Relaxed structures from a DFT study of Hf(NEt2)4 adsorbed on β-Si3N4(0001) with 6.0 NH2 and 6.0 NH per nm²

They can include metastable forms and reference structures, such as a clean host or a free molecule. Learned potentials proposed many of the starting structures, and made any amorphous part.

A slab (C16H85HfN73Si45), relaxed in r2SCAN+rVV10 with the first 60 atoms held:
220
Lattice="13.1581 0 0 -6.5791 11.3953 0 0 0 33" pbc="T T F"
H 10.907 0.976 5
H 6.859 1.361 5
H 1.971 1.461 5
H 4.328 4.775 5
H 0.28 5.159 5
H 8.55 5.26 5
H -2.251 8.573 5
H 6.859 8.957 5
H 1.971 9.058 5
H 4.546 1.866 5.36
H -0.657 2.727 5.36
H 9.268 3.005 5.359
H -2.033 5.664 5.36
H 5.922 6.525 5.36
H 2.689 6.803 5.359
H 4.546 9.463 5.36
H -0.657 10.323 5.36
H -3.89 10.602 5.359
N 8.772 0 6.197
Si 10.487 0.212 6.197
Si 7.731 1.379 6.197
Si 1.52 2.207 6.197
N -0.203 2.392 6.197
N 4.609 2.426 6.197
N 8.752 2.779 6.197
N 2.193 3.798 6.197
Si 3.908 4.011 6.197
Si 1.152 5.177 6.197
Si 8.099 6.006 6.197
N -1.97 6.225 6.197
N 6.376 6.191 6.197
N 2.173 6.577 6.197
N -4.386 7.597 6.197
Si -2.672 7.809 6.197
Si 7.731 8.975 6.197
Si 1.52 9.804 6.197
N -0.203 9.989 6.197
N 4.609 10.023 6.197
N -4.406 10.375 6.197
N 4.386 0 7.649
N 10.985 1.02 7.649
N 1.97 1.372 7.649
N 6.782 1.406 7.649
Si 5.059 1.591 7.649
Si -1.152 2.42 7.649
Si 9.251 3.586 7.649
N -2.193 3.799 7.649
N 4.406 4.818 7.649
N 0.203 5.205 7.649
N 8.549 5.171 7.649
Si -1.52 5.389 7.649
Si 5.427 6.218 7.649
Si 2.672 7.384 7.649
N 4.386 7.597 7.649
N -2.173 8.617 7.649
N 1.97 8.969 7.649
N 6.782 9.003 7.649
Si 5.059 9.188 7.649
Si -1.152 10.017 7.649
Si -3.908 11.183 7.649
N 8.772 0 9.131
Si 10.493 0.2 9.101
Si 7.737 1.391 9.102
Si 1.505 2.208 9.102
N -0.22 2.392 9.094
N 4.617 2.412 9.096
N 8.759 2.793 9.095
N 2.192 3.798 9.13
Si 3.913 3.998 9.103
Si 1.159 5.19 9.101
Si 8.084 6.006 9.103
N -1.963 6.212 9.094
N 6.36 6.189 9.096
N 2.182 6.59 9.093
N -4.387 7.597 9.133
Si -2.666 7.798 9.102
Si 7.738 8.988 9.103
Si 1.505 9.805 9.101
N -0.22 9.989 9.096
N 4.617 10.01 9.095
N -4.399 10.39 9.096
N 10.991 1.002 10.556
N 1.948 1.377 10.558
N 6.795 1.421 10.557
Si 5.074 1.589 10.56
Si -1.164 2.41 10.555
Si 9.247 3.602 10.557
N -2.193 3.8 10.647
N 4.411 4.798 10.557
N 0.216 5.224 10.552
N 8.529 5.174 10.56
Si -1.503 5.388 10.555
Si 5.415 6.202 10.558
Si 2.668 7.399 10.555
N 4.387 7.594 10.647
N -2.171 8.601 10.557
N 1.952 8.972 10.555
N 6.794 9.016 10.558
Si 5.075 9.18 10.554
Si -1.165 10.007 10.557
Si -3.914 11.2 10.558
N 4.385 0.002 10.652
N -0.163 2.426 11.938
N 4.564 2.453 11.944
N 8.759 2.723 11.94
N 6.42 6.215 11.941
N -2.031 6.252 11.933
N 2.176 6.527 11.937
N -0.159 10.016 11.939
N 4.56 10.042 11.937
N -4.405 10.32 11.94
Si 10.477 0.22 12.014
Si 7.728 1.361 12.017
Si 1.532 2.213 12.021
Si 3.894 4.025 12.023
Si 1.146 5.164 12.017
Si 8.114 6.007 12.022
Si -2.688 7.828 12.019
Si 7.72 8.961 12.022
Si 1.536 9.803 12.016
N 2.19 3.8 12.18
N 8.767 7.598 12.189
N 2.194 11.391 12.181
H 4.142 1.82 12.625
H 9.515 2.676 12.622
H -0.493 3.126 12.604
H -2.453 5.619 12.612
H 2.933 6.478 12.618
H 6.074 6.885 12.627
H 4.142 9.409 12.618
H -3.65 10.276 12.623
H -0.496 10.692 12.623
N 10.93 1.114 13.424
N 6.732 1.293 13.429
N 2.079 1.378 13.425
N 4.322 4.931 13.427
N 0.126 5.105 13.392
N 8.673 5.175 13.438
N -2.244 8.727 13.43
N 6.721 8.897 13.436
N 2.096 8.973 13.428
H 1.777 0.42 13.534
H 11.914 1.331 13.511
H -0.572 5.826 13.496
H 6.063 2.039 13.56
H 8.355 4.223 13.558
H 5.297 5.131 13.593
H 1.78 8.023 13.568
H -1.261 8.926 13.553
H 6.056 9.646 13.563
H 10.562 0.731 14.284
H 7.246 1.107 14.279
H 2.015 1.892 14.297
H 3.837 4.679 14.278
H 0.5 4.806 14.283
H 8.553 5.708 14.289
H -2.653 8.373 14.284
H 7.229 8.705 14.289
H 2.025 9.518 14.276
H -1.615 3.957 14.919
H 4.283 2.604 15.231
H -0.681 2.55 15.324
H 3.304 6.67 15.292
H 1.619 6.28 15.522
H -0.583 6.822 15.522
H 3.192 0.377 15.57
H -2.148 6.007 15.57
C -1.211 3.397 15.772
H 0.707 0.503 15.855
H 5.407 1.391 15.853
H 10.136 2.251 16.006
H 5.516 4.648 15.981
C 4.517 1.974 16.093
H 5.354 6.4 16.12
C 2.553 6.456 16.064
C -1.351 6.428 16.19
C 3.365 1.052 16.422
H 2.037 8.532 16.357
N -0.231 4.19 16.505
C 10.785 2.883 16.616
N 2.145 1.779 16.736
C 5.39 5.468 16.688
C 0.989 0.891 16.85
N 2.88 5.227 16.786
H -1.771 7.264 16.755
H 4.756 2.621 16.94
H 10.17 3.702 16.997
C 2.392 7.688 16.952
C -0.778 5.386 17.147
H 0.122 1.485 17.18
H 3.655 0.411 17.267
Hf 1.608 3.697 17.256
H 6.273 5.504 17.332
H 3.334 7.989 17.413
H -4.719 10.372 17.402
H 11.135 2.303 17.475
C 4.133 5.283 17.534
H 0.024 5.857 17.732
H 1.666 7.51 17.749
C -5.422 11.103 17.802
H -1.547 5.116 17.886
H 6.778 10.599 17.945
H 4.225 4.354 18.115
H 4.097 6.084 18.288
H 1.526 0.033 18.777
H 0.556 1.917 19.341
N 1.4 3.811 19.29
H 2.153 5.737 19.412
H -1.256 3.564 19.922
C 0.745 2.744 20.033
C 1.739 4.981 20.085
H 0.838 5.436 20.525
C -0.584 3.141 20.673
H 1.409 2.328 20.806
H 3.653 4.253 20.788
H -1.068 2.268 21.118
C 2.75 4.711 21.197
H -0.451 3.88 21.464
H 3.03 5.642 21.695
H 2.347 4.04 21.958

A slab (C16H85HfN73Si45), relaxed in r2SCAN+rVV10 with the first 60 atoms held:
220
Lattice="13.1581 0 0 -6.5791 11.3953 0 0 0 33" pbc="T T F"
H 10.907 0.976 5
H 6.859 1.361 5
H 1.971 1.461 5
H 4.328 4.775 5
H 0.28 5.159 5
H 8.55 5.26 5
H -2.251 8.573 5
H 6.859 8.957 5
H 1.971 9.058 5
H 4.546 1.866 5.36
H -0.657 2.727 5.36
H 9.268 3.005 5.359
H -2.033 5.664 5.36
H 5.922 6.525 5.36
H 2.689 6.803 5.359
H 4.546 9.463 5.36
H -0.657 10.323 5.36
H -3.89 10.602 5.359
N 8.772 0 6.197
Si 10.487 0.212 6.197
Si 7.731 1.379 6.197
Si 1.52 2.207 6.197
N -0.203 2.392 6.197
N 4.609 2.426 6.197
N 8.752 2.779 6.197
N 2.193 3.798 6.197
Si 3.908 4.011 6.197
Si 1.152 5.177 6.197
Si 8.099 6.006 6.197
N -1.97 6.225 6.197
N 6.376 6.191 6.197
N 2.173 6.577 6.197
N -4.386 7.597 6.197
Si -2.672 7.809 6.197
Si 7.731 8.975 6.197
Si 1.52 9.804 6.197
N -0.203 9.989 6.197
N 4.609 10.023 6.197
N -4.406 10.375 6.197
N 4.386 0 7.649
N 10.985 1.02 7.649
N 1.97 1.372 7.649
N 6.782 1.406 7.649
Si 5.059 1.591 7.649
Si -1.152 2.42 7.649
Si 9.251 3.586 7.649
N -2.193 3.799 7.649
N 4.406 4.818 7.649
N 0.203 5.205 7.649
N 8.549 5.171 7.649
Si -1.52 5.389 7.649
Si 5.427 6.218 7.649
Si 2.672 7.384 7.649
N 4.386 7.597 7.649
N -2.173 8.617 7.649
N 1.97 8.969 7.649
N 6.782 9.003 7.649
Si 5.059 9.188 7.649
Si -1.152 10.017 7.649
Si -3.908 11.183 7.649
N 8.772 0 9.132
Si 10.493 0.2 9.101
Si 7.737 1.391 9.102
Si 1.505 2.208 9.104
N -0.22 2.392 9.094
N 4.617 2.412 9.096
N 8.76 2.792 9.095
N 2.193 3.798 9.13
Si 3.914 3.998 9.102
Si 1.159 5.189 9.1
Si 8.085 6.006 9.103
N -1.963 6.212 9.094
N 6.36 6.188 9.096
N 2.182 6.59 9.093
N -4.386 7.597 9.133
Si -2.666 7.798 9.102
Si 7.738 8.987 9.103
Si 1.505 9.805 9.102
N -0.22 9.989 9.096
N 4.617 10.01 9.095
N -4.399 10.389 9.096
N 10.991 1.002 10.556
N 1.947 1.376 10.56
N 6.796 1.421 10.558
Si 5.075 1.588 10.56
Si -1.165 2.41 10.555
Si 9.247 3.602 10.556
N -2.193 3.801 10.647
N 4.412 4.796 10.557
N 0.217 5.224 10.552
N 8.529 5.174 10.56
Si -1.502 5.388 10.555
Si 5.415 6.202 10.558
Si 2.669 7.399 10.554
N 4.388 7.594 10.646
N -2.17 8.601 10.556
N 1.953 8.972 10.555
N 6.795 9.016 10.558
Si 5.075 9.18 10.554
Si -1.165 10.006 10.557
Si -3.914 11.2 10.558
N 4.385 0.001 10.651
N -0.165 2.428 11.938
N 4.562 2.45 11.945
N 8.761 2.722 11.939
N 6.42 6.215 11.942
N -2.029 6.252 11.934
N 2.179 6.525 11.935
N -0.158 10.017 11.938
N 4.561 10.042 11.937
N -4.404 10.319 11.939
Si 10.478 0.22 12.015
Si 7.729 1.361 12.017
Si 1.529 2.21 12.024
Si 3.893 4.024 12.022
Si 1.149 5.163 12.015
Si 8.114 6.007 12.022
Si -2.687 7.828 12.019
Si 7.721 8.96 12.022
Si 1.536 9.803 12.017
N 2.19 3.797 12.179
N 8.768 7.597 12.188
N 2.195 11.391 12.182
H 4.139 1.818 12.624
H 9.517 2.676 12.622
H -0.495 3.126 12.605
H -2.45 5.619 12.613
H 2.937 6.474 12.615
H 6.076 6.888 12.626
H 4.143 9.409 12.618
H -3.65 10.277 12.623
H -0.496 10.693 12.623
N 10.932 1.113 13.426
N 6.734 1.295 13.43
N 2.067 1.373 13.431
N 4.32 4.933 13.424
N 0.133 5.109 13.393
N 8.673 5.174 13.438
N -2.244 8.73 13.428
N 6.721 8.895 13.435
N 2.094 8.97 13.429
H 1.765 0.414 13.529
H 11.916 1.329 13.512
H -0.561 5.834 13.498
H 6.062 2.039 13.556
H 8.354 4.221 13.556
H 5.295 5.135 13.584
H 1.782 8.017 13.559
H -1.261 8.929 13.554
H 6.057 9.645 13.562
H 10.564 0.727 14.285
H 7.248 1.115 14.281
H 1.978 1.879 14.307
H 3.844 4.668 14.277
H 0.521 4.821 14.282
H 8.549 5.705 14.29
H -2.658 8.383 14.282
H 7.23 8.704 14.287
H 2.015 9.507 14.281
H -1.599 4.007 14.89
H 4.2 2.504 15.121
H 3.306 6.664 15.327
H -0.725 2.579 15.353
H -2.109 6.083 15.503
H -0.523 6.858 15.486
H 1.625 6.318 15.639
H 3.064 0.328 15.682
H 5.306 1.285 15.761
C -1.249 3.447 15.765
H 10.042 2.388 15.916
H 5.52 4.63 15.9
C 4.456 1.922 16.01
H 5.37 6.381 16.072
C -1.318 6.493 16.138
C 2.59 6.465 16.136
H 0.65 0.445 16.152
C 3.288 1.073 16.461
N -0.276 4.223 16.527
H 2.113 8.544 16.484
C 10.694 2.98 16.561
C 5.426 5.44 16.623
N 2.101 1.859 16.743
H -1.731 7.347 16.68
H 4.768 2.612 16.796
N 2.919 5.223 16.834
H 10.105 3.821 16.93
C 0.946 1.017 17.049
C 2.505 7.691 17.041
C -0.804 5.449 17.126
H 6.333 5.464 17.232
H 0.082 1.667 17.263
Hf 1.562 3.762 17.29
H 3.593 0.503 17.352
H 10.981 2.369 17.422
H 3.482 7.978 17.434
C 4.207 5.243 17.521
H -0.006 5.904 17.733
H -1.606 5.215 17.842
H 1.842 7.504 17.89
H -4.75 10.664 18.009
H 4.321 4.292 18.061
C 1.118 0.065 18.23
H 4.217 6.02 18.3
H 6.742 10.992 18.479
H 1.474 0.612 19.106
H -0.542 2.8 19.153
N 1.312 3.738 19.331
H 3.675 2.336 19.695
C 0.11 3.189 19.944
H 3.051 4.754 19.887
H -0.978 5.05 20.143
C 2.388 3.979 20.284
H 0.353 2.324 20.582
C 3.213 2.733 20.604
C -0.689 4.202 20.764
H 2.59 1.943 21.029
H -1.594 3.74 21.167
H 1.986 4.395 21.217
H 4.005 2.956 21.324
H -0.112 4.584 21.608

A slab (C16H85HfN73Si45), relaxed in r2SCAN+rVV10 with the first 60 atoms held:
220
Lattice="13.1581 0 0 -6.5791 11.3953 0 0 0 33" pbc="T T F"
H 10.907 0.976 5
H 6.859 1.361 5
H 1.971 1.461 5
H 4.328 4.775 5
H 0.28 5.159 5
H 8.55 5.26 5
H -2.251 8.573 5
H 6.859 8.957 5
H 1.971 9.058 5
H 4.546 1.866 5.36
H -0.657 2.727 5.36
H 9.268 3.005 5.359
H -2.033 5.664 5.36
H 5.922 6.525 5.36
H 2.689 6.803 5.359
H 4.546 9.463 5.36
H -0.657 10.323 5.36
H -3.89 10.602 5.359
N 8.772 0 6.197
Si 10.487 0.212 6.197
Si 7.731 1.379 6.197
Si 1.52 2.207 6.197
N -0.203 2.392 6.197
N 4.609 2.426 6.197
N 8.752 2.779 6.197
N 2.193 3.798 6.197
Si 3.908 4.011 6.197
Si 1.152 5.177 6.197
Si 8.099 6.006 6.197
N -1.97 6.225 6.197
N 6.376 6.191 6.197
N 2.173 6.577 6.197
N -4.386 7.597 6.197
Si -2.672 7.809 6.197
Si 7.731 8.975 6.197
Si 1.52 9.804 6.197
N -0.203 9.989 6.197
N 4.609 10.023 6.197
N -4.406 10.375 6.197
N 4.386 0 7.649
N 10.985 1.02 7.649
N 1.97 1.372 7.649
N 6.782 1.406 7.649
Si 5.059 1.591 7.649
Si -1.152 2.42 7.649
Si 9.251 3.586 7.649
N -2.193 3.799 7.649
N 4.406 4.818 7.649
N 0.203 5.205 7.649
N 8.549 5.171 7.649
Si -1.52 5.389 7.649
Si 5.427 6.218 7.649
Si 2.672 7.384 7.649
N 4.386 7.597 7.649
N -2.173 8.617 7.649
N 1.97 8.969 7.649
N 6.782 9.003 7.649
Si 5.059 9.188 7.649
Si -1.152 10.017 7.649
Si -3.908 11.183 7.649
N 8.772 0 9.132
Si 10.493 0.201 9.102
Si 7.738 1.39 9.102
Si 1.506 2.208 9.103
N -0.219 2.392 9.094
N 4.617 2.412 9.096
N 8.76 2.792 9.095
N 2.193 3.798 9.131
Si 3.914 3.998 9.103
Si 1.16 5.189 9.1
Si 8.085 6.006 9.103
N -1.962 6.212 9.094
N 6.36 6.189 9.095
N 2.183 6.59 9.095
N -4.386 7.597 9.132
Si -2.665 7.797 9.102
Si 7.738 8.987 9.102
Si 1.506 9.804 9.102
N -0.219 9.989 9.095
N 4.617 10.01 9.095
N -4.399 10.389 9.095
N 4.384 0 10.649
N 10.992 1.003 10.556
N 1.95 1.375 10.557
N 6.795 1.42 10.557
Si 5.074 1.587 10.558
Si -1.162 2.41 10.556
Si 9.248 3.601 10.556
N -2.192 3.8 10.648
N 4.413 4.798 10.557
N 0.218 5.222 10.553
N 8.532 5.174 10.557
Si -1.502 5.387 10.556
Si 5.416 6.204 10.557
Si 2.668 7.399 10.557
N 4.387 7.595 10.649
N -2.169 8.601 10.556
N 1.952 8.972 10.556
N 6.794 9.015 10.556
Si 5.074 9.182 10.556
Si -1.165 10.006 10.556
Si -3.914 11.198 10.557
N -0.159 2.429 11.938
N 4.563 2.449 11.943
N 8.757 2.725 11.939
N 6.423 6.215 11.94
N -2.024 6.252 11.935
N 2.177 6.524 11.94
N -0.16 10.019 11.938
N 4.559 10.046 11.938
N -4.404 10.316 11.938
Si 10.475 0.225 12.016
Si 7.725 1.363 12.019
Si 1.537 2.21 12.021
Si 3.9 4.024 12.022
Si 1.149 5.16 12.015
Si 8.117 6.005 12.02
Si -2.685 7.826 12.019
Si 7.72 8.956 12.019
Si 1.534 9.806 12.017
N 2.196 3.798 12.182
N 8.77 7.595 12.186
N 2.192 11.394 12.181
H 4.139 1.817 12.622
H 9.512 2.676 12.622
H -0.484 3.135 12.6
H -2.446 5.619 12.613
H 2.933 6.477 12.623
H 6.079 6.888 12.623
H 4.147 9.414 12.622
H -3.646 10.268 12.618
H -0.499 10.697 12.62
N 10.923 1.13 13.421
N 6.729 1.293 13.43
N 2.085 1.367 13.422
N 4.343 4.928 13.427
N 0.127 5.086 13.393
N 8.68 5.175 13.434
N -2.245 8.728 13.429
N 6.716 8.883 13.426
N 2.084 8.97 13.428
H 1.784 0.405 13.499
H 11.902 1.37 13.497
H -0.557 5.819 13.508
H 1.763 8.018 13.544
H 6.057 2.035 13.566
H 8.364 4.223 13.56
H 5.326 5.118 13.565
H -1.262 8.929 13.556
H 6.063 9.64 13.569
H 10.568 0.748 14.288
H 7.236 1.094 14.281
H 1.948 1.855 14.301
H 3.906 4.611 14.281
H 0.53 4.805 14.277
H 8.575 5.71 14.286
H -2.656 8.375 14.283
H 7.215 8.665 14.277
H 1.98 9.497 14.285
H -1.537 4.004 15.023
H 4.026 2.443 15.072
H 0.072 0.477 15.248
H 2.156 5.81 15.314
H 3.038 7.33 15.397
H -0.673 2.578 15.522
H -1.976 6.119 15.518
H -0.344 6.79 15.525
H -5.293 10.664 15.653
H 3.147 0.29 15.832
H 5.274 1.501 15.883
C -1.209 3.45 15.911
C 4.337 2.039 16.037
H 10.089 2.368 16.045
C 2.563 6.556 16.002
C -6.099 11.274 16.064
C -1.185 6.513 16.161
H 4.468 5.64 16.391
H 6.278 10.596 16.417
H 1.729 7.001 16.548
C 3.284 1.088 16.574
H -1.565 7.417 16.643
H 4.518 2.872 16.716
C 10.722 2.984 16.688
N -0.257 4.227 16.702
N 2.011 1.732 16.86
H 10.113 3.825 17.027
C 3.567 5.943 16.954
C 0.971 0.76 17.209
C -0.776 5.491 17.219
H 3.66 0.591 17.487
H 0.104 1.301 17.622
H 11.008 2.4 17.568
Hf 1.432 3.543 17.627
N 3.051 4.799 17.681
H 3.906 6.723 17.652
H -1.637 5.321 17.883
H 0 5.94 17.859
H 1.326 0.113 18.03
H 5.007 4.36 18.318
C 3.983 4.37 18.724
H 3.775 3.324 18.995
N 0.928 3.129 19.572
H -0.793 4.288 19.559
H 2.461 1.735 19.69
H 4.153 6.26 19.789
C 3.94 5.21 19.996
H 0.3 0.562 20.304
C -0.216 3.692 20.272
C 1.726 2.198 20.36
H 2.95 5.143 20.448
H -0.899 2.897 20.605
H 4.678 4.855 20.719
C 0.932 1.078 21.03
H 2.314 2.723 21.131
H 0.747 5.423 21.153
H 1.616 0.35 21.472
C 0.14 4.571 21.468
H 0.292 1.454 21.83
H -0.765 4.953 21.945
H 0.703 4.018 22.222

A slab (C16H85HfN73Si45), relaxed in r2SCAN+rVV10 with the first 60 atoms held:
220
Lattice="13.1581 0 0 -6.5791 11.3953 0 0 0 33" pbc="T T F"
H 10.907 0.976 5
H 6.859 1.361 5
H 1.971 1.461 5
H 4.328 4.775 5
H 0.28 5.159 5
H 8.55 5.26 5
H -2.251 8.573 5
H 6.859 8.957 5
H 1.971 9.058 5
H 4.546 1.866 5.36
H -0.657 2.727 5.36
H 9.268 3.005 5.359
H -2.033 5.664 5.36
H 5.922 6.525 5.36
H 2.689 6.803 5.359
H 4.546 9.463 5.36
H -0.657 10.323 5.36
H -3.89 10.602 5.359
N 8.772 0 6.197
Si 10.487 0.212 6.197
Si 7.731 1.379 6.197
Si 1.52 2.207 6.197
N -0.203 2.392 6.197
N 4.609 2.426 6.197
N 8.752 2.779 6.197
N 2.193 3.798 6.197
Si 3.908 4.011 6.197
Si 1.152 5.177 6.197
Si 8.099 6.006 6.197
N -1.97 6.225 6.197
N 6.376 6.191 6.197
N 2.173 6.577 6.197
N -4.386 7.597 6.197
Si -2.672 7.809 6.197
Si 7.731 8.975 6.197
Si 1.52 9.804 6.197
N -0.203 9.989 6.197
N 4.609 10.023 6.197
N -4.406 10.375 6.197
N 4.386 0 7.649
N 10.985 1.02 7.649
N 1.97 1.372 7.649
N 6.782 1.406 7.649
Si 5.059 1.591 7.649
Si -1.152 2.42 7.649
Si 9.251 3.586 7.649
N -2.193 3.799 7.649
N 4.406 4.818 7.649
N 0.203 5.205 7.649
N 8.549 5.171 7.649
Si -1.52 5.389 7.649
Si 5.427 6.218 7.649
Si 2.672 7.384 7.649
N 4.386 7.597 7.649
N -2.173 8.617 7.649
N 1.97 8.969 7.649
N 6.782 9.003 7.649
Si 5.059 9.188 7.649
Si -1.152 10.017 7.649
Si -3.908 11.183 7.649
N 8.772 0 9.132
Si 10.493 0.2 9.102
Si 7.737 1.39 9.103
Si 1.506 2.207 9.103
N -0.219 2.392 9.094
N 4.617 2.412 9.096
N 8.76 2.792 9.095
N 2.193 3.798 9.131
Si 3.914 3.998 9.103
Si 1.159 5.189 9.101
Si 8.085 6.006 9.103
N -1.963 6.212 9.094
N 6.36 6.189 9.096
N 2.182 6.59 9.095
N -4.387 7.597 9.132
Si -2.666 7.797 9.102
Si 7.737 8.987 9.102
Si 1.505 9.804 9.102
N -0.219 9.989 9.095
N 4.616 10.01 9.095
N -4.4 10.389 9.095
N 4.383 0 10.649
N 10.991 1.003 10.556
N 1.949 1.375 10.558
N 6.794 1.421 10.558
Si 5.073 1.587 10.559
Si -1.163 2.41 10.555
Si 9.247 3.601 10.556
N -2.193 3.8 10.648
N 4.412 4.798 10.558
N 0.217 5.222 10.552
N 8.531 5.174 10.558
Si -1.503 5.387 10.555
Si 5.415 6.204 10.558
Si 2.667 7.399 10.557
N 4.386 7.595 10.649
N -2.17 8.601 10.556
N 1.951 8.972 10.557
N 6.793 9.015 10.556
Si 5.073 9.181 10.556
Si -1.166 10.006 10.556
Si -3.914 11.198 10.557
N -0.16 2.43 11.938
N 4.561 2.449 11.943
N 8.756 2.725 11.94
N 6.422 6.215 11.94
N -2.026 6.252 11.935
N 2.175 6.524 11.94
N -0.161 10.019 11.938
N 4.557 10.046 11.938
N -4.405 10.315 11.937
Si 10.473 0.224 12.015
Si 7.724 1.364 12.02
Si 1.535 2.21 12.021
Si 3.899 4.024 12.023
Si 1.147 5.159 12.016
Si 8.116 6.005 12.02
Si -2.686 7.827 12.018
Si 7.719 8.956 12.019
Si 1.533 9.806 12.017
N 2.194 3.798 12.184
N 8.769 7.595 12.186
N 2.191 11.394 12.182
H 4.138 1.817 12.623
H 9.512 2.676 12.622
H -0.485 3.138 12.598
H -2.45 5.619 12.612
H 2.93 6.478 12.624
H 6.078 6.888 12.624
H 4.144 9.413 12.621
H -3.647 10.267 12.618
H -0.5 10.696 12.621
N 10.923 1.129 13.419
N 6.727 1.294 13.431
N 2.078 1.365 13.423
N 4.341 4.928 13.428
N 0.122 5.085 13.392
N 8.679 5.175 13.435
N -2.246 8.729 13.428
N 6.715 8.883 13.425
N 2.082 8.97 13.429
H 1.777 0.403 13.494
H 11.902 1.373 13.488
H -0.565 5.814 13.505
H 1.758 8.019 13.544
H 6.056 2.036 13.568
H 8.363 4.223 13.56
H 5.322 5.12 13.567
H -1.263 8.928 13.556
H 6.06 9.639 13.567
H 10.577 0.743 14.287
H 7.234 1.094 14.283
H 1.93 1.85 14.301
H 3.902 4.615 14.283
H 0.518 4.798 14.276
H 8.571 5.709 14.286
H -2.659 8.377 14.282
H 7.213 8.666 14.277
H 1.977 9.498 14.285
H -1.564 3.976 14.979
H 3.97 2.449 15.092
H 0.036 0.466 15.227
H 2.114 5.787 15.303
H 2.945 7.332 15.424
H -0.729 2.55 15.523
H -2.072 6.071 15.498
H -0.45 6.769 15.52
H -5.339 10.651 15.656
H 3.091 0.289 15.843
H 5.213 1.504 15.906
C -1.27 3.43 15.884
H 10.016 2.362 15.967
C 2.477 6.539 16.009
C 4.274 2.041 16.058
C -1.293 6.478 16.148
C -6.15 11.264 16.052
H 4.392 5.666 16.44
H 6.219 10.589 16.394
H 1.614 6.953 16.534
C 3.22 1.087 16.586
C 10.63 2.982 16.623
H -1.692 7.377 16.626
H 4.452 2.871 16.74
N -0.339 4.208 16.699
N 1.943 1.727 16.865
H 10.016 3.832 16.928
C 3.473 5.949 16.984
C 0.903 0.752 17.202
C -0.877 5.465 17.211
H 3.591 0.59 17.501
H 10.881 2.409 17.52
H 0.029 1.291 17.604
Hf 1.35 3.533 17.631
N 2.965 4.793 17.697
H 3.779 6.736 17.688
H -1.74 5.284 17.87
H -0.111 5.926 17.855
H 1.249 0.106 18.028
H 4.922 4.349 18.328
C 3.899 4.36 18.737
H 3.689 3.314 19.006
N 0.846 3.119 19.576
H -0.861 4.298 19.576
H 2.367 1.711 19.683
H 4.076 6.247 19.807
C 3.863 5.196 20.011
H 0.197 0.561 20.316
C -0.283 3.7 20.286
C 1.641 2.181 20.358
H 2.877 5.128 20.47
H -0.971 2.914 20.632
H 4.607 4.839 20.728
C 0.843 1.069 21.036
H 2.241 2.701 21.124
H 0.704 5.43 21.142
H 1.524 0.333 21.468
C 0.1 4.582 21.472
H 0.217 1.45 21.844
H -0.794 4.97 21.965
H 0.676 4.029 22.217

The free adsorbate (C16H40HfN4), relaxed in r2SCAN+rVV10:
61
C16H40HfN4
Hf 0.157 -0.212 -0.013
C 1.274 3.607 -1.226
C 1.405 2.153 -1.672
N 1.506 1.204 -0.576
C 2.656 1.379 0.302
C 4.012 1.282 -0.389
H 0.429 3.72 -0.542
H 2.172 3.957 -0.713
H 1.11 4.26 -2.085
H 0.525 1.879 -2.26
H 2.266 2.059 -2.351
H 2.602 2.334 0.85
H 2.605 0.6 1.077
H 4.114 0.33 -0.913
H 4.152 2.085 -1.115
H 4.817 1.358 0.345
C 1.17 1.159 3.743
C 0.084 1.116 2.67
N -0.085 -0.187 2.033
C -0.741 -1.165 2.89
C -2.264 -1.033 2.898
H 1.266 2.168 4.15
H 2.134 0.861 3.328
H 0.942 0.489 4.573
H -0.865 1.467 3.105
H 0.34 1.854 1.896
H -0.365 -1.088 3.918
H -0.471 -2.172 2.558
H -2.664 -1.191 1.893
H -2.572 -0.037 3.222
H -2.72 -1.761 3.573
C -2.694 2.554 -1.165
C -2.367 1.385 -0.24
N -1.612 0.311 -0.874
C -2.272 -0.331 -2
C -3.593 -1.012 -1.65
H -3.386 2.261 -1.956
H -3.162 3.365 -0.603
H -1.786 2.938 -1.634
H -3.299 1.009 0.211
H -1.773 1.762 0.603
H -1.582 -1.079 -2.401
H -2.447 0.389 -2.814
H -4.348 -0.294 -1.325
H -3.993 -1.538 -2.52
H -3.448 -1.737 -0.846
C 1.949 -1.525 -2.78
C 1.376 -2.595 -1.868
N 0.557 -2.034 -0.813
C -0.334 -3.002 -0.192
C 0.365 -4.078 0.633
H 1.147 -0.944 -3.243
H 2.55 -1.974 -3.573
H 2.574 -0.828 -2.222
H 0.762 -3.288 -2.465
H 2.199 -3.198 -1.457
H -0.965 -3.479 -0.961
H -1.043 -2.462 0.461
H -0.361 -4.724 1.129
H 1.002 -3.62 1.393
H 0.994 -4.706 0.001
